Relaxed point defects in SnSO5 (C2/c)

Each is one defect in a periodic cell, named by the atoms that it adds and removes. Nearby atoms may have rearranged, and its site needn't be the most stable one. Unless it was free, the lattice is the bulk crystal's, which may come from another functional.

O in place of one S atom (O51S9Sn10, charge -2), loosely relaxed in r2SCAN:
70
Lattice="-6.6677 -4.1437 6.2776 -7.2878 -4.1437 -6.495 3.1788 -8.2873 -6.3319" pbc="T T T"
O -5.721 -11.742 -10.615
O -4.509 -12.007 -9.811
O -7.284 -12.94 -8.974
O -2.077 -10.43 -8.83
O -3.605 -8.545 -8.644
O -6.362 -8.985 -8.244
S -6.513 -13.809 -8.09
O 0.54 -9.029 -7.959
S -2.924 -9.618 -7.93
O -3.934 -10.483 -7.274
O -5.78 -12.979 -7.127
O -2.097 -9.004 -6.899
Sn -7.235 -8.278 -6.679
Sn -0.135 -8.283 -6.287
O -8.666 -11.801 -6.045
O -5.285 -7.769 -5.868
O -6.963 -10.168 -5.666
O 1.778 -7.734 -5.666
O -3.622 -6.075 -5.56
S -7.954 -11.049 -5.015
O -8.046 -7.617 -5.016
O -10.709 -13.738 -4.919
O -4.55 -11.703 -4.87
S -4.635 -6.91 -4.876
O -1.222 -7.64 -4.81
O -8.947 -10.266 -4.244
O -5.637 -6.06 -4.211
O -7.274 -11.963 -4.089
O -2.046 -10.3 -3.994
O -3.964 -7.759 -3.883
O 0.971 -6.432 -3.765
Sn -12.023 -12.771 -3.645
Sn -8.833 -8.32 -3.402
Sn -5.593 -4.034 -3.418
Sn -5.324 -12.472 -3.274
Sn -1.973 -8.285 -3.174
O -6.877 -8.83 -2.671
O -3.485 -4.602 -2.666
O -12.102 -10.514 -2.504
O -8.743 -6.34 -2.539
O -1.775 -6.295 -2.484
O -5.189 -10.506 -2.421
O -9.615 -9.034 -1.789
S -6.171 -9.675 -1.685
S -2.742 -5.45 -1.734
O -6.135 -4.851 -1.733
O -2.766 -8.992 -1.574
O -7.154 -10.538 -0.996
O -10.648 -6.377 -1.034
O -3.645 -6.292 -0.953
O -12.449 -8.75 -0.894
O -0.148 -2.169 -0.907
O -1.946 -4.592 -0.821
O -5.49 -8.812 -0.734
Sn -10.486 -8.324 -0.218
Sn -6.957 -4.162 -0.131
Sn -3.472 -8.274 0.109
O -8.549 -7.788 0.48
O -4.962 -3.603 0.548
O -6.87 -6.111 0.654
O -3.237 -1.967 0.926
O -11.344 -7.516 1.325
S -7.778 -6.974 1.446
O -4.467 -7.214 1.472
S -4.256 -2.814 1.567
O -8.739 -6.108 2.187
O -7.046 -7.828 2.342
O -3.566 -3.74 2.483
O -6.515 -4.686 3.646
S -5.788 -5.534 4.624

O in place of one S atom (O51S9Sn10, charge +1, atomic moments summing to 0.9 μB), loosely relaxed in r2SCAN:
70
Lattice="-6.6677 -4.1437 6.2776 -7.2878 -4.1437 -6.495 3.1788 -8.2873 -6.3319" pbc="T T T"
O -4.633 -12.236 -11.972
O -5.145 -12.474 -10.851
O -4.332 -12.232 -9.772
O -3.759 -8.939 -9.187
O -7.201 -12.961 -9.02
O -1.996 -10.503 -8.738
S -6.477 -13.801 -8.052
S -3.05 -9.676 -8.134
O -6.404 -9.037 -8.105
O 0.598 -8.918 -7.864
O -3.975 -10.486 -7.335
O -2.424 -8.662 -7.236
O -5.769 -12.928 -7.11
Sn -7.246 -8.304 -6.512
Sn -0.543 -8.257 -6.493
O -8.88 -12.073 -5.705
O -7.251 -10.303 -5.745
O -5.283 -7.915 -5.737
O -0.23 -10.182 -5.577
O -3.679 -6.128 -5.619
O -8.119 -7.558 -4.957
O -4.636 -11.636 -4.882
S -8.158 -11.089 -4.884
O -1.03 -7.53 -4.789
S -4.594 -6.979 -4.838
O 1.555 -6.008 -4.416
O -9.143 -10.212 -4.221
O -2.128 -10.181 -4.068
O -5.597 -6.157 -4.129
O -7.385 -11.816 -3.862
O -3.829 -7.754 -3.849
Sn -5.387 -12.366 -3.267
Sn -8.891 -8.283 -3.338
Sn -5.378 -4.219 -3.255
Sn -1.868 -8.29 -3.178
O -6.927 -8.946 -2.796
O -3.34 -4.714 -2.779
O -12.099 -10.432 -2.542
O -5.12 -10.45 -2.357
O -8.675 -6.358 -2.432
O -1.619 -6.342 -2.349
S -6.135 -9.577 -1.737
O -9.611 -9.023 -1.71
S -2.591 -5.418 -1.733
O -2.674 -9.003 -1.555
O -5.99 -4.918 -1.559
O -12.418 -8.66 -0.979
O -5.48 -8.509 -0.971
O -10.63 -6.337 -0.985
O -3.54 -6.167 -0.878
O -1.893 -4.437 -0.909
O -7.002 -10.361 -0.825
O -0.056 -2.173 -0.835
Sn -10.479 -8.286 -0.153
Sn -3.55 -8.093 -0.116
Sn -6.979 -4.149 -0.096
O -8.547 -7.802 0.639
O -5.028 -3.663 0.672
O -6.882 -6.078 0.805
O -4.313 -10.161 0.873
O -11.415 -7.572 1.383
O -4.375 -7.417 1.477
S -7.844 -6.9 1.556
S -4.318 -2.743 1.554
O -8.822 -6.05 2.265
O -7.107 -7.724 2.535
O -3.561 -3.514 2.545
Sn -5.092 -8.171 3.1
O -6.593 -4.705 3.654
S -5.828 -5.46 4.65

O in place of one S atom (O51S9Sn10, charge +3, atomic moments summing to 0.9 μB), loosely relaxed in r2SCAN:
70
Lattice="-6.6677 -4.1437 6.2776 -7.2878 -4.1437 -6.495 3.1788 -8.2873 -6.3319" pbc="T T T"
O -4.806 -10.93 -11.03
O -3.719 -8.978 -9.234
O -7.179 -12.904 -9.043
O -1.934 -10.531 -8.705
S -3.034 -9.699 -8.171
S -6.497 -13.792 -8.091
O -6.463 -9.038 -8.102
O 0.605 -8.909 -7.84
O -3.991 -10.504 -7.406
O -2.445 -8.678 -7.253
O -5.799 -12.96 -7.084
O 1.39 -8.446 -6.813
Sn -7.218 -8.314 -6.473
Sn -3.9 -12.355 -6.417
Sn -0.742 -8.233 -6.276
O -5.255 -7.68 -5.869
O -8.797 -11.993 -5.796
O -0.276 -10.178 -5.702
O -10.694 -14.487 -5.634
O -7.088 -10.292 -5.633
O -3.521 -6.039 -5.564
O -4.574 -11.421 -4.899
S -8.058 -11.111 -4.882
O -7.966 -7.516 -4.893
S -4.482 -6.93 -4.877
O -1.067 -7.421 -4.601
O -9.007 -10.264 -4.144
O -2.081 -10.217 -4.102
O 1.439 -6.148 -4.081
O -3.785 -7.877 -4.004
O -5.388 -6.097 -4.039
O -7.319 -11.964 -3.902
Sn -5.303 -12.32 -3.395
Sn -8.841 -8.284 -3.374
Sn -5.063 -4.141 -3.387
Sn -1.896 -8.322 -3.085
O -7.081 -4.257 -2.943
O -6.878 -8.815 -2.565
O -12.174 -10.409 -2.546
O -8.693 -6.348 -2.456
O -3.287 -4.528 -2.479
O -5.217 -10.542 -2.31
O -1.732 -6.361 -2.245
O -9.676 -9.05 -1.821
O -6.317 -4.829 -1.814
S -6.213 -9.693 -1.614
O -2.773 -9.079 -1.549
S -2.667 -5.493 -1.525
O -10.69 -6.334 -1.091
O -7.24 -10.57 -0.971
O -3.749 -6.293 -0.91
O -0.192 -2.23 -0.923
O -12.492 -8.785 -0.815
O -5.528 -8.918 -0.578
O -1.963 -4.706 -0.52
Sn -10.467 -8.273 -0.267
Sn -3.535 -8.23 -0.008
O -8.499 -7.658 0.48
O -5.081 -3.641 0.515
O -6.8 -5.97 0.76
O -11.22 -7.413 1.289
O -4.325 -7.451 1.539
S -7.785 -6.844 1.453
S -4.337 -2.782 1.455
O -8.749 -5.981 2.205
O -3.523 -3.609 2.328
O -7.084 -7.709 2.406
Sn -5.113 -8.175 3.121
O -6.615 -4.607 3.737
S -5.894 -5.477 4.693

O in place of one S atom (O51S9Sn10, charge -1, atomic moments summing to 0.9 μB), loosely relaxed in r2SCAN:
70
Lattice="-6.6677 -4.1437 6.2776 -7.2878 -4.1437 -6.495 3.1788 -8.2873 -6.3319" pbc="T T T"
O -5.561 -11.664 -10.625
O -4.121 -11.363 -10.23
O -7.282 -12.94 -8.994
O -2.086 -10.431 -8.825
O -3.667 -8.584 -8.676
O -6.434 -9.041 -8.194
S -6.526 -13.816 -8.097
S -2.96 -9.629 -7.941
O 0.543 -9.029 -7.935
O -3.954 -10.505 -7.278
O -5.791 -12.989 -7.131
O -2.142 -8.98 -6.922
Sn -7.245 -8.299 -6.612
Sn -0.179 -8.291 -6.29
O -8.717 -11.81 -6.029
O -5.288 -7.778 -5.863
O -6.994 -10.197 -5.637
O 1.738 -7.779 -5.613
O -3.606 -6.098 -5.547
S -7.989 -11.076 -4.989
O -8.056 -7.612 -4.982
O -10.773 -13.537 -4.918
O -4.568 -11.721 -4.862
S -4.625 -6.926 -4.87
O -1.234 -7.62 -4.819
O -8.961 -10.28 -4.209
O -5.625 -6.071 -4.201
O -7.305 -12.009 -4.085
O -2.062 -10.321 -4.018
O -3.967 -7.78 -3.869
O 0.968 -6.435 -3.829
Sn -12.157 -12.681 -3.557
Sn -8.851 -8.327 -3.375
Sn -5.507 -4.086 -3.367
Sn -5.336 -12.483 -3.266
Sn -1.971 -8.322 -3.208
O -6.882 -8.819 -2.654
O -8.747 -6.331 -2.555
O -3.464 -4.586 -2.639
O -12.153 -10.569 -2.532
O -1.795 -6.321 -2.458
O -5.197 -10.507 -2.414
O -9.627 -9.058 -1.774
O -6.216 -4.889 -1.752
S -6.171 -9.668 -1.682
S -2.732 -5.455 -1.716
O -2.757 -9.024 -1.595
O -10.658 -6.397 -1.054
O -7.141 -10.519 -0.967
O -3.698 -6.284 -0.971
O -12.418 -8.84 -0.875
O -0.17 -2.212 -0.905
O -1.966 -4.632 -0.765
O -5.476 -8.8 -0.73
Sn -10.462 -8.333 -0.197
Sn -6.966 -4.168 -0.127
Sn -3.509 -8.182 -0.016
O -8.497 -7.777 0.461
O -4.971 -3.63 0.531
O -6.802 -6.108 0.705
O -3.257 -1.978 0.904
O -11.267 -7.537 1.364
S -7.734 -6.99 1.446
O -4.398 -7.238 1.49
S -4.265 -2.836 1.549
O -8.676 -6.16 2.235
O -6.995 -7.887 2.319
O -3.573 -3.756 2.468
O -6.521 -4.692 3.681
S -5.814 -5.566 4.64

O in place of one S atom (O51S9Sn10, charge -3, atomic moments summing to 0.8 μB), loosely relaxed in r2SCAN:
70
Lattice="-6.6677 -4.1437 6.2776 -7.2878 -4.1437 -6.495 3.1788 -8.2873 -6.3319" pbc="T T T"
O -5.507 -11.696 -10.586
Sn -5.328 -8.781 -9.941
O -4.487 -12.161 -9.662
O -7.253 -12.973 -8.993
O -2.069 -10.447 -8.75
O -3.608 -8.574 -8.643
O -6.361 -8.881 -8.224
S -6.51 -13.819 -8.071
O 0.31 -9.063 -8.09
S -2.928 -9.62 -7.881
O -3.944 -10.483 -7.231
O -5.785 -12.989 -7.103
O -2.13 -8.971 -6.847
Sn -7.253 -8.233 -6.669
Sn -0.088 -8.263 -6.328
O 1.805 -7.729 -6.264
O -8.687 -11.751 -6.097
O -5.289 -7.791 -5.827
O -6.98 -10.14 -5.671
O -3.631 -6.081 -5.583
S -7.974 -11.034 -5.046
O -8.067 -7.59 -5.006
O -10.6 -13.807 -4.949
O -4.554 -11.727 -4.87
S -4.624 -6.911 -4.865
O -1.138 -7.595 -4.821
O -8.958 -10.254 -4.256
O -7.304 -11.975 -4.153
O -5.621 -6.066 -4.195
O -2.037 -10.254 -4.021
O -3.919 -7.735 -3.875
O 1.089 -6.522 -3.485
Sn -8.847 -8.318 -3.391
Sn -5.639 -4.03 -3.381
Sn -5.366 -12.48 -3.28
Sn -1.916 -8.253 -3.188
O -6.898 -8.722 -2.658
O -3.469 -4.656 -2.655
O -5.281 -10.469 -2.535
O -12.145 -10.418 -2.512
O -8.731 -6.374 -2.478
O -1.73 -6.301 -2.424
O -9.665 -9.036 -1.793
S -6.211 -9.651 -1.726
S -2.73 -5.468 -1.699
O -6.029 -4.89 -1.658
O -2.749 -8.994 -1.605
O -7.221 -10.503 -1.077
O -10.665 -6.368 -1.015
O -12.472 -8.703 -0.851
O -3.622 -6.325 -0.919
O -0.171 -2.124 -0.88
O -1.968 -4.583 -0.781
O -5.487 -8.853 -0.747
Sn -10.505 -8.314 -0.201
Sn -6.948 -4.183 -0.134
Sn -3.465 -8.338 0.105
O -8.55 -7.775 0.42
O -4.957 -3.604 0.571
O -6.847 -6.127 0.678
O -3.233 -1.958 0.897
O -11.299 -7.54 1.386
S -7.794 -6.989 1.428
O -4.491 -7.328 1.487
S -4.248 -2.787 1.559
O -8.758 -6.114 2.147
O -7.107 -7.863 2.332
O -3.563 -3.688 2.506
O -6.571 -4.606 3.699
S -5.824 -5.468 4.65

O in place of one Sn atom (O51S10Sn9, charge +2), loosely relaxed in r2SCAN:
70
Lattice="-6.6677 -4.1437 6.2776 -7.2878 -4.1437 -6.495 3.1788 -8.2873 -6.3319" pbc="T T T"
S -4.808 -11.207 -11.202
O -4.228 -11.929 -10.072
Sn -5.773 -8.483 -9.459
O -3.74 -8.771 -9.088
O -7.468 -12.775 -8.817
O -2.016 -10.439 -8.804
S -2.983 -9.602 -8.081
S -6.665 -13.763 -8.048
O -6.554 -9.269 -7.925
O 0.558 -8.994 -7.917
O -7.605 -14.662 -7.352
O -3.956 -10.419 -7.34
O -2.276 -8.683 -7.178
O -5.858 -13.013 -7.085
Sn -3.859 -12.423 -6.485
Sn -7.329 -8.329 -6.405
Sn -0.264 -8.243 -6.375
O -8.52 -11.788 -5.968
O -5.322 -7.713 -5.879
O -10.416 -14.708 -5.716
O 1.691 -7.981 -5.524
O -3.577 -6.093 -5.538
O -6.955 -10.073 -5.307
O -0.218 -10.089 -5.329
O -4.682 -11.754 -4.906
S -8.008 -11.029 -4.859
O -8.139 -7.444 -4.898
O -1.063 -7.347 -4.883
S -4.583 -6.941 -4.879
O -4.646 -3.467 -4.89
O -9.096 -10.242 -4.2
O 1.54 -5.994 -4.212
O -5.505 -6.154 -4.053
O -3.863 -7.918 -4.006
O -2.15 -10.108 -3.853
O -7.394 -11.892 -3.809
Sn -9.025 -8.25 -3.399
Sn -5.418 -12.57 -3.347
Sn -1.908 -8.092 -3.324
Sn -5.313 -4.171 -3.223
O -12.179 -10.611 -2.783
O -5.176 -10.489 -2.643
O -6.89 -8.737 -2.638
O -8.968 -6.226 -2.625
O -3.358 -4.608 -2.611
O -1.865 -6.436 -2.193
S -6.023 -9.598 -1.894
O -9.593 -9.034 -1.745
O -6.187 -4.902 -1.67
O -4.887 -8.358 -1.463
S -2.81 -5.455 -1.504
O -3.649 -8.832 -1.361
O -0.133 -2.37 -1.063
O -12.353 -9.022 -0.96
O -6.59 -10.182 -0.697
O -3.806 -6.099 -0.735
O -1.948 -4.582 -0.691
Sn -10.448 -8.313 -0.178
O -3.334 -8.568 0.451
O -8.444 -7.768 0.464
O -5.157 -3.377 0.623
O -6.732 -6.099 0.782
O -4.32 -8.032 0.867
S -7.664 -7.016 1.446
S -4.405 -2.666 1.641
O -6.874 -8.005 2.229
O -8.589 -6.297 2.351
O -3.738 -3.633 2.523
O -6.546 -4.697 3.664
S -5.84 -5.622 4.55

O in place of one Sn atom (O51S10Sn9, charge +4), loosely relaxed in r2SCAN:
70
Lattice="-6.6677 -4.1437 6.2776 -7.2878 -4.1437 -6.495 3.1788 -8.2873 -6.3319" pbc="T T T"
S -4.89 -11.289 -11.152
O -4.133 -11.847 -9.988
Sn -5.842 -8.513 -9.395
O -3.827 -8.792 -8.939
O -7.471 -12.672 -8.823
O -2.013 -10.399 -8.82
S -6.606 -13.685 -8.154
S -3.015 -9.659 -8.026
O -6.863 -9.282 -7.97
O 0.517 -8.943 -7.788
O -7.489 -14.582 -7.397
O -3.964 -10.612 -7.388
O -5.682 -12.942 -7.277
O -2.348 -8.819 -7.039
Sn -3.85 -12.44 -6.364
Sn -7.325 -8.288 -6.379
Sn -0.34 -8.257 -6.217
O -10.167 -12.954 -6.052
O -10.706 -15.05 -5.981
O -8.407 -11.753 -6.032
O -5.369 -7.618 -5.904
O -3.597 -6.021 -5.549
O -0.294 -10.152 -5.286
O -6.938 -10.043 -5.265
O 1.45 -8.176 -5.064
O -8.173 -7.428 -4.903
S -4.617 -6.852 -4.901
O -4.804 -11.794 -4.849
S -7.983 -11.02 -4.839
O -1.253 -7.373 -4.759
O -9.117 -10.245 -4.258
O 1.623 -5.952 -4.177
O -5.543 -5.996 -4.107
O -3.977 -7.826 -3.991
O -7.432 -11.9 -3.787
O -2.218 -10.203 -3.803
Sn -5.293 -3.983 -3.48
Sn -9.052 -8.247 -3.418
Sn -5.441 -12.588 -3.231
Sn -2.067 -8.198 -3.204
O -12.231 -10.646 -2.763
O -8.991 -6.165 -2.79
O -3.306 -4.402 -2.774
O -5.24 -10.497 -2.635
O -6.756 -8.586 -2.376
O -2.451 -6.524 -1.919
S -5.937 -9.586 -1.764
O -9.517 -9.069 -1.76
O -3.331 -9.1 -1.575
S -3.059 -5.236 -1.602
O -5.644 -4.779 -1.566
O -4.484 -8.462 -1.426
O -4.585 -5.696 -1.128
O -12.323 -9.034 -0.959
O -0.17 -2.341 -1.019
O -6.413 -10.163 -0.523
O -2.369 -4.583 -0.527
Sn -10.413 -8.265 -0.258
O -8.425 -7.729 0.424
O -3.87 -8.19 0.682
O -6.696 -6.082 0.694
O -5.19 -3.476 0.687
O -11.218 -7.367 1.227
S -7.615 -7.021 1.401
S -4.455 -2.731 1.705
O -6.752 -8.027 2.067
O -8.46 -6.318 2.383
O -3.77 -3.696 2.577
O -6.558 -4.683 3.701
S -5.854 -5.62 4.578

O in place of one Sn atom (O51S10Sn9, charge -2, atomic moments summing to 1.6 μB), loosely relaxed in r2SCAN:
70
Lattice="-6.6677 -4.1437 6.2776 -7.2878 -4.1437 -6.495 3.1788 -8.2873 -6.3319" pbc="T T T"
S -4.835 -11.231 -11.307
O -4.175 -11.912 -10.149
O -7.151 -12.919 -9.055
O -3.733 -8.774 -8.992
O -2.022 -10.446 -8.75
S -6.479 -13.802 -8.103
O -6.515 -9.107 -8.078
S -3.007 -9.623 -8.031
O 0.52 -9.064 -7.945
O -3.97 -10.472 -7.304
O -5.769 -12.996 -7.095
O -2.308 -8.76 -7.076
Sn -7.325 -8.295 -6.524
Sn -0.29 -8.299 -6.363
O -10.598 -14.834 -5.964
O -8.369 -11.816 -6.049
O -5.335 -7.615 -5.954
O -0.189 -10.266 -5.542
O -3.576 -6.039 -5.548
O -6.873 -10.026 -5.43
O 1.571 -8.113 -5.432
S -7.91 -11.015 -4.979
O -4.582 -11.691 -4.851
O -8.097 -7.484 -4.939
S -4.59 -6.905 -4.906
O -1.16 -7.557 -4.806
O -9.017 -10.227 -4.332
O 1.507 -6.086 -4.184
O -5.524 -6.083 -4.109
O -2.083 -10.249 -4.031
O -3.92 -7.872 -4.043
O -7.305 -11.821 -3.878
Sn -8.839 -8.343 -3.372
Sn -5.355 -4.121 -3.27
Sn -5.388 -12.366 -3.23
Sn -1.927 -8.196 -3.174
Sn 1.557 -4.266 -3.188
O -6.931 -8.901 -2.705
O -12.213 -10.525 -2.615
O -3.362 -4.421 -2.614
O -8.683 -6.376 -2.467
O -1.801 -6.227 -2.478
O -5.187 -10.49 -2.301
O -9.694 -9.037 -1.778
S -2.783 -5.437 -1.663
O -6.181 -4.864 -1.691
S -6.23 -9.65 -1.62
O -2.739 -8.983 -1.593
O -10.674 -6.349 -1.091
O -3.775 -6.239 -1.057
O -7.237 -10.592 -1.022
O -0.219 -2.242 -0.974
O -12.437 -8.914 -0.843
O -5.672 -8.784 -0.654
O -1.985 -4.653 -0.673
Sn -10.482 -8.27 -0.198
Sn -6.976 -4.151 -0.107
O -8.511 -7.725 0.48
O -5.025 -3.682 0.623
O -3.498 -8.198 0.841
O -6.787 -6.083 0.769
O -11.274 -7.527 1.384
O -4.359 -7.428 1.462
S -7.779 -6.92 1.467
S -4.311 -2.802 1.564
O -8.716 -6.077 2.224
O -7.07 -7.826 2.384
O -3.565 -3.648 2.505
O -6.552 -4.624 3.721
S -5.873 -5.546 4.641

O in place of one Sn atom (O51S10Sn9, charge -4, atomic moments summing to 1.7 μB), loosely relaxed in r2SCAN:
70
Lattice="-6.6677 -4.1437 6.2776 -7.2878 -4.1437 -6.495 3.1788 -8.2873 -6.3319" pbc="T T T"
S -4.866 -11.417 -11.103
O -5.818 -10.973 -10.08
O -7.05 -13.183 -9.207
O -2.158 -10.469 -8.841
O -3.729 -8.646 -8.791
S -6.409 -13.878 -8.114
S -3.04 -9.629 -8.001
O -6.607 -9.092 -8.012
O 0.473 -9.098 -7.988
O -4.02 -10.505 -7.305
O -5.753 -12.936 -7.195
O -2.233 -8.974 -6.955
Sn -7.387 -8.233 -6.514
Sn -3.808 -12.423 -6.404
Sn -0.265 -8.378 -6.341
O -8.227 -11.764 -6.023
O -5.389 -7.527 -5.983
O 1.684 -7.917 -5.754
O -3.557 -6.058 -5.566
O -10.693 -14.509 -5.297
O -6.838 -9.918 -5.313
S -7.846 -10.947 -4.935
O -8.116 -7.464 -4.894
S -4.544 -6.965 -4.93
O -4.573 -11.621 -4.835
O -1.071 -7.623 -4.769
O -9.013 -10.204 -4.335
O -2.049 -10.32 -4.161
O -3.852 -8.033 -4.239
O -7.263 -4.258 -4.169
O -5.365 -6.194 -3.979
O -7.302 -11.728 -3.792
Sn 1.335 -4.523 -3.365
Sn -8.832 -8.368 -3.335
Sn -5.363 -4.179 -3.271
Sn -5.394 -12.326 -3.222
Sn -1.899 -8.251 -3.147
O -1.802 -6.053 -2.686
O -6.933 -8.866 -2.581
O -3.36 -4.217 -2.603
O -12.26 -10.466 -2.538
O -8.559 -6.516 -2.314
O -5.205 -10.475 -2.24
O -9.721 -9.088 -1.772
S -2.777 -5.359 -1.808
O -6.211 -4.856 -1.671
O -2.587 -8.957 -1.615
S -6.263 -9.689 -1.529
O -3.823 -6.217 -1.386
O -7.285 -10.663 -1.024
O -10.599 -6.361 -1.029
O -0.246 -2.135 -0.867
O -12.509 -8.75 -0.849
O -2.055 -4.716 -0.662
O -5.726 -8.891 -0.492
Sn -10.526 -8.298 -0.213
O -8.593 -7.716 0.527
O -3.464 -7.587 0.637
O -4.958 -3.786 0.559
O -3.279 -2.086 0.74
O -6.909 -6.06 0.825
O -4.183 -6.767 1.183
O -11.307 -7.572 1.378
S -8.014 -6.789 1.518
S -4.266 -2.88 1.504
O -9.033 -5.806 1.945
O -3.544 -3.716 2.481
O -7.493 -7.495 2.654
O -6.621 -4.601 3.719
S -5.902 -5.491 4.665

O in place of one Sn atom (O51S10Sn9, charge +1, atomic moments summing to 0.9 μB), loosely relaxed in r2SCAN:
70
Lattice="-6.6677 -4.1437 6.2776 -7.2878 -4.1437 -6.495 3.1788 -8.2873 -6.3319" pbc="T T T"
S -4.898 -11.313 -11.22
O -4.163 -11.869 -10.058
Sn -5.717 -8.507 -9.598
O -3.676 -8.852 -9.168
O -7.402 -12.89 -9.005
O -1.912 -10.467 -8.802
S -6.585 -13.77 -8.122
S -2.902 -9.603 -8.133
O -6.421 -9.216 -7.98
O -3.832 -10.396 -7.312
O -2.197 -8.621 -7.297
O -5.833 -12.9 -7.217
Sn -3.859 -12.412 -6.503
Sn -7.3 -8.355 -6.475
Sn -0.232 -8.243 -6.399
O -10.747 -14.961 -5.989
O -5.309 -7.857 -5.769
O -8.441 -12.075 -5.712
O -3.656 -6.127 -5.588
O -0.35 -10.149 -5.459
O -7.014 -10.132 -5.444
O 1.479 -8.243 -5.177
O -8.196 -7.5 -4.989
O -1.188 -7.329 -4.994
O -4.715 -11.706 -4.949
S -4.624 -6.95 -4.853
S -7.981 -11.079 -4.817
O -9.102 -10.252 -4.244
O 1.459 -6.108 -4.156
O -5.607 -6.13 -4.132
O -2.211 -10.079 -3.898
O -3.882 -7.788 -3.853
O -7.284 -11.677 -3.622
Sn -8.973 -8.292 -3.422
Sn -1.873 -8.074 -3.384
Sn -5.357 -12.493 -3.335
Sn -5.346 -4.167 -3.281
O -12.097 -10.64 -2.759
O -3.383 -4.862 -2.764
O -6.868 -8.798 -2.709
O -8.827 -6.272 -2.603
O -5.008 -10.383 -2.546
O -1.837 -6.583 -2.058
S -5.995 -9.571 -1.871
O -9.541 -9.037 -1.747
O -5.934 -13.092 -1.601
O -6.099 -4.878 -1.649
S -2.767 -5.46 -1.546
O -5.107 -8.257 -1.294
O -12.309 -8.923 -1.07
O -3.824 -8.607 -1.019
O -10.687 -6.349 -1.04
O -1.837 -4.452 -1.01
O -0.038 -2.328 -1.022
O -6.626 -10.231 -0.746
O -3.681 -5.935 -0.583
Sn -10.436 -8.312 -0.205
O -8.461 -7.828 0.524
O -3.564 -8.383 0.585
O -6.816 -6.089 0.748
O -5.189 -3.57 0.795
O -4.537 -7.799 1.109
O -11.293 -7.599 1.354
S -7.735 -6.978 1.472
S -4.443 -2.689 1.666
O -8.71 -6.197 2.27
O -6.962 -7.858 2.376
O -3.695 -3.499 2.634
O -6.498 -4.783 3.549
S -5.769 -5.627 4.505

O in place of one Sn atom (O51S10Sn9, charge +3, atomic moments summing to 0.8 μB), loosely relaxed in r2SCAN:
70
Lattice="-6.6677 -4.1437 6.2776 -7.2878 -4.1437 -6.495 3.1788 -8.2873 -6.3319" pbc="T T T"
S -4.905 -11.319 -11.137
O -4.164 -11.889 -9.941
Sn -5.846 -8.566 -9.409
O -3.826 -8.814 -8.936
O -7.482 -12.705 -8.842
O -2.009 -10.413 -8.82
S -6.601 -13.693 -8.161
S -3.004 -9.664 -8.022
O -6.852 -9.277 -7.946
O 0.543 -8.964 -7.755
O -7.479 -14.579 -7.385
O -3.944 -10.608 -7.355
O -5.679 -12.929 -7.299
O -2.33 -8.809 -7.06
Sn -3.85 -12.451 -6.369
Sn -7.298 -8.289 -6.344
Sn -0.307 -8.246 -6.191
O -8.161 -11.716 -5.982
O -5.35 -7.57 -5.962
O -10.712 -15.066 -5.908
O -3.583 -5.998 -5.539
O -0.32 -10.183 -5.317
O -6.813 -9.913 -5.119
O 1.423 -8.222 -5.013
O -4.81 -11.832 -4.854
O -8.195 -7.392 -4.929
S -4.611 -6.842 -4.923
S -7.849 -10.96 -4.815
O -1.301 -7.424 -4.746
O -9.049 -10.213 -4.29
O -5.543 -6 -4.122
O 1.543 -6.033 -4.108
O -3.999 -7.845 -4.036
O -2.224 -10.256 -3.807
O -7.37 -11.8 -3.682
Sn -5.336 -3.979 -3.494
Sn -8.988 -8.273 -3.424
Sn -5.445 -12.577 -3.202
Sn -2.116 -8.251 -3.189
O -12.221 -10.69 -2.768
O -8.976 -6.182 -2.779
O -3.346 -4.399 -2.783
O -5.19 -10.522 -2.64
O -6.813 -8.685 -2.435
O -2.471 -6.513 -1.954
S -5.909 -9.598 -1.8
O -9.537 -9.072 -1.78
O -3.404 -9.079 -1.585
S -3.08 -5.233 -1.616
O -5.671 -4.809 -1.577
O -4.637 -8.473 -1.521
O -4.599 -5.707 -1.127
O -12.324 -9.047 -0.991
O -0.166 -2.356 -1.034
O -6.376 -10.176 -0.553
O -2.389 -4.584 -0.544
Sn -10.417 -8.265 -0.292
O -2.946 -8.472 0.352
O -8.433 -7.743 0.422
O -3.935 -7.901 0.708
O -6.707 -6.103 0.707
O -5.179 -3.553 0.71
O -11.217 -7.392 1.218
S -7.643 -7.027 1.412
S -4.444 -2.769 1.706
O -6.808 -8.024 2.121
O -8.507 -6.304 2.36
O -3.734 -3.706 2.582
O -6.545 -4.727 3.657
S -5.847 -5.65 4.554
